Relaxed crystal structures

YMg8Cu4 (I4/mmm), relaxed in r2SCAN+rVV10:
{"group": "I4/mmm", "cell": {"a": 9.433, "c": 5.325}, "sites": [["Y", "2a", 0, 0, 0], ["Mg", "8i", 0.3418, 0, 0], ["Mg", "8j", 0.2839, 0.5, 0], ["Cu", "8f", 0.25, 0.25, 0.25]]}

CaCu4Zn8 (I4/mmm), relaxed in r2SCAN+rVV10:
{"group": "I4/mmm", "cell": {"a": 8.66, "c": 4.913}, "sites": [["Ca", "2a", 0, 0, 0], ["Cu", "8f", 0.25, 0.25, 0.25], ["Zn", "8i", 0.3499, 0, 0], ["Zn", "8j", 0.2779, 0.5, 0]]}

Zn (P63/mmc), no spin, relaxed in r2SCAN+rVV10:
{"group": "P6_3/mmc", "cell": {"a": 2.628, "c": 4.695}, "sites": [["Zn", "2c", "1/3", "2/3", 0.25]]}

NaCu4Cd8 (I4/mmm), relaxed in r2SCAN+rVV10:
{"group": "I4/mmm", "cell": {"a": 9.386, "c": 5.313}, "sites": [["Na", "2a", 0, 0, 0], ["Cu", "8f", 0.25, 0.25, 0.25], ["Cd", "8i", 0.3362, 0, 0], ["Cd", "8j", 0.284, 0.5, 0]]}

CaMg8Cu4 (I4/mmm), relaxed in r2SCAN+rVV10:
{"group": "I4/mmm", "cell": {"a": 9.477, "c": 5.361}, "sites": [["Ca", "2a", 0, 0, 0], ["Mg", "8i", 0.3417, 0, 0], ["Mg", "8j", 0.281, 0.5, 0], ["Cu", "8f", 0.25, 0.25, 0.25]]}

ThCu4Zn2Al6 (Immm), relaxed in r2SCAN+rVV10:
{"group": "Immm", "cell": {"a": 8.824, "b": 8.713, "c": 5.079}, "sites": [["Th", "2a", 0, 0, 0], ["Cu", "8k", 0.25, 0.25, 0.25], ["Al", "4e", 0.3498, 0, 0], ["Al", "4g", 0, 0.3502, 0], ["Al", "4f", 0.2808, 0.5, 0], ["Zn", "4h", 0, 0.2244, 0.5]]}
